Relaxed surfaces of MoCZr2N (P4/nmm)

Miller indices refer to the conventional cell with roughly a = 3.3 Å, c = 12.7 Å. A slab's termination, or an adsorbate's site, needn't be the most stable one. Unless it was free, the lattice is the bulk crystal's, which may come from another functional.

A (001) slab with H added as an adsorbate (C8HMo8N8Zr16), relaxed in r2SCAN with the first 20 atoms held:
41
Lattice="6.5752 0 0 0 6.5752 0 0 0 25.0816" pbc="T T F"
N 2.466 2.466 6.258
N 5.753 2.466 6.258
N 2.466 5.753 6.258
N 5.753 5.753 6.258
Zr 0.822 0.822 6.388
Zr 4.11 0.822 6.388
Zr 0.822 4.11 6.388
Zr 4.11 4.11 6.388
C 0.822 0.822 8.52
C 4.11 0.822 8.52
C 0.822 4.11 8.52
C 4.11 4.11 8.52
Zr 2.466 2.466 8.614
Zr 5.753 2.466 8.614
Zr 2.466 5.753 8.614
Zr 5.753 5.753 8.614
Mo 0.822 0.822 10.661
Mo 4.11 0.822 10.661
Mo 0.822 4.11 10.661
Mo 4.11 4.11 10.661
Mo 2.466 2.466 11.877
Mo 5.753 2.466 11.903
Mo 2.466 5.753 11.903
Mo 5.753 5.753 11.898
Zr 0.832 0.832 13.974
Zr 4.1 0.831 13.974
C 2.466 2.466 14.005
C 5.753 2.465 14.043
Zr 0.831 4.1 13.974
Zr 4.1 4.1 13.974
C 2.465 5.753 14.043
C 5.753 5.753 14.02
Zr 5.753 2.465 16.202
Zr 2.465 5.753 16.202
Zr 5.753 5.753 16.171
N 0.807 0.807 16.283
N 4.124 0.807 16.281
N 0.807 4.124 16.281
N 4.123 4.123 16.282
Zr 2.465 2.465 16.352
H 2.466 2.466 18.294

A (001) slab with H added as an adsorbate (C8HMo8N8Zr16), relaxed in r2SCAN with the first 20 atoms held:
41
Lattice="6.5752 0 0 0 6.5752 0 0 0 25.0816" pbc="T T F"
N 2.466 2.466 6.258
N 5.753 2.466 6.258
N 2.466 5.753 6.258
N 5.753 5.753 6.258
Zr 0.822 0.822 6.388
Zr 4.11 0.822 6.388
Zr 0.822 4.11 6.388
Zr 4.11 4.11 6.388
C 0.822 0.822 8.52
C 4.11 0.822 8.52
C 0.822 4.11 8.52
C 4.11 4.11 8.52
Zr 2.466 2.466 8.614
Zr 5.753 2.466 8.614
Zr 2.466 5.753 8.614
Zr 5.753 5.753 8.614
Mo 0.822 0.822 10.661
Mo 4.11 0.822 10.661
Mo 0.822 4.11 10.661
Mo 4.11 4.11 10.661
Mo 2.466 2.466 11.904
Mo 5.753 2.471 11.892
Mo 5.753 5.748 11.892
Mo 2.466 5.753 11.904
Zr 0.826 0.822 13.961
Zr 4.106 0.822 13.961
C 5.753 2.473 14.015
Zr 0.839 4.11 13.971
Zr 4.092 4.11 13.971
C 5.753 5.746 14.015
C 2.466 2.465 14.075
C 2.466 5.754 14.075
N 0.705 0.822 16.178
N 4.226 0.822 16.178
Zr 5.753 2.45 16.154
Zr 5.753 5.769 16.154
Zr 2.466 2.421 16.293
N 0.85 4.11 16.331
N 4.082 4.11 16.331
Zr 2.466 5.798 16.293
H 2.466 0.822 17.807
